Relaxed crystal structures

FeTaCl8 (Cmcm), relaxed in r2SCAN+U+rVV10:
{"group": "Cmcm", "cell": {"a": 7.666, "b": 17.178, "c": 8.145}, "sites": [["Fe", "4c", 0, 0.1843, 0.25], ["Ta", "4c", 0, 0.3902, 0.25], ["Cl", "8f", 0, 0.1163, 0.0288], ["Cl", "8f", 0, 0.37, 0.5304], ["Cl", "8g", 0.2198, 0.2747, 0.25], ["Cl", "8g", 0.2237, 0.4744, 0.25]]}

Rb2FeCl4 (Fmmm), relaxed in r2SCAN+U+rVV10:
{"group": "Fmmm", "cell": {"a": 6.937, "b": 7.021, "c": 16.093}, "sites": [["Rb", "8i", 0, 0, 0.3569], ["Fe", "4a", 0, 0, 0], ["Cl", "8e", 0.25, 0.25, 0], ["Cl", "8i", 0, 0, 0.1559]]}

FeMoCl6 (Cc), relaxed in r2SCAN+U+rVV10:
{"group": "Cc", "cell": {"a": 10.656, "b": 6.167, "c": 11.6, "beta": 89.99}, "sites": [["Fe", "4a", 0.3333, 0.8369, 0], ["Mo", "4a", 0.6665, 0.8371, 0], ["Cl", "4a", 0.9957, 0.1876, 0.1192], ["Cl", "4a", 0.1766, 0.6688, 0.1182], ["Cl", "4a", 0.828, 0.6564, 0.1174], ["Cl", "4a", 0.9957, 0.485, 0.8808], ["Cl", "4a", 0.1767, 0.0061, 0.8818], ["Cl", "4a", 0.8268, 0.0191, 0.8813]]}

FeWCl6 (Cc), relaxed in r2SCAN+U+rVV10:
{"group": "Cc", "cell": {"a": 10.63, "b": 6.152, "c": 11.585, "beta": 90}, "sites": [["Fe", "4a", 0.3333, 0.8366, 0], ["W", "4a", 0.6665, 0.8369, 0], ["Cl", "4a", 0.9964, 0.1859, 0.1191], ["Cl", "4a", 0.1755, 0.6682, 0.1181], ["Cl", "4a", 0.8283, 0.6578, 0.1174], ["Cl", "4a", 0.9963, 0.4862, 0.8808], ["Cl", "4a", 0.1756, 0.0062, 0.8818], ["Cl", "4a", 0.827, 0.0171, 0.8814]]}

FeMoCl6 (R3), relaxed in r2SCAN+U+rVV10:
{"group": "R3", "cell": {"a": 6.043, "c": 33.659}, "sites": [["Mo", "3a", 0, 0, 0.043], ["Fe", "3a", 0, 0, 0.1362], ["Mo", "3a", 0, 0, 0.8827], ["Fe", "3a", 0, 0, 0.6306], ["Cl", "9b", 0.6535, 0.6516, 0.0046], ["Cl", "9b", 0.6867, 0.9899, 0.0904], ["Cl", "9b", 0.6657, 0.6656, 0.1736], ["Cl", "9b", 0.6635, 0.9938, 0.2568]]}

FeWCl6 (R3), relaxed in r2SCAN+U+rVV10:
{"group": "R3", "cell": {"a": 6.025, "c": 33.596}, "sites": [["W", "3a", 0, 0, 0.0425], ["W", "3a", 0, 0, 0.1364], ["Fe", "3a", 0, 0, 0.8834], ["Fe", "3a", 0, 0, 0.6293], ["Cl", "9b", 0.6555, 0.6537, 0.0044], ["Cl", "9b", 0.6797, 0.9887, 0.0895], ["Cl", "9b", 0.6599, 0.6562, 0.1751], ["Cl", "9b", 0.6599, -0.0002, 0.2563]]}

FeWCl6 (P2), relaxed in r2SCAN+U+rVV10:
{"group": "P2", "cell": {"a": 6.083, "b": 10.529, "c": 5.646, "beta": 89.55}, "sites": [["Fe", "1b", 0, 0.3333, 0.5], ["Fe", "1c", 0.5, 0.8291, 0], ["W", "1a", 0, 0.6571, 0], ["W", "1c", 0.5, 0.1716, 0], ["Cl", "2e", 0.3393, 1.0063, 0.2358], ["Cl", "2e", 0.3259, 0.6662, 0.2441], ["Cl", "2e", 0.8405, 0.8178, 0.241], ["Cl", "2e", 0.3348, 0.3327, 0.2493], ["Cl", "2e", 0.8186, 0.1639, 0.246], ["Cl", "2e", 0.8313, 0.4979, 0.2419]]}

FeMoCl6 (P2), relaxed in r2SCAN+U+rVV10:
{"group": "P2", "cell": {"a": 6.034, "b": 10.473, "c": 5.634, "beta": 90.23}, "sites": [["Fe", "1b", 0, 0.3333, 0.5], ["Fe", "1c", 0.5, 0.8361, 0], ["Mo", "1a", 0, 0.6563, 0], ["Mo", "1c", 0.5, 0.1785, 0], ["Cl", "2e", 0.3434, 1.0028, 0.236], ["Cl", "2e", 0.336, 0.6745, 0.2421], ["Cl", "2e", 0.8266, 0.8258, 0.2405], ["Cl", "2e", 0.3257, 0.3426, 0.2526], ["Cl", "2e", 0.8345, 0.1688, 0.2596], ["Cl", "2e", 0.8267, 0.4958, 0.2617]]}
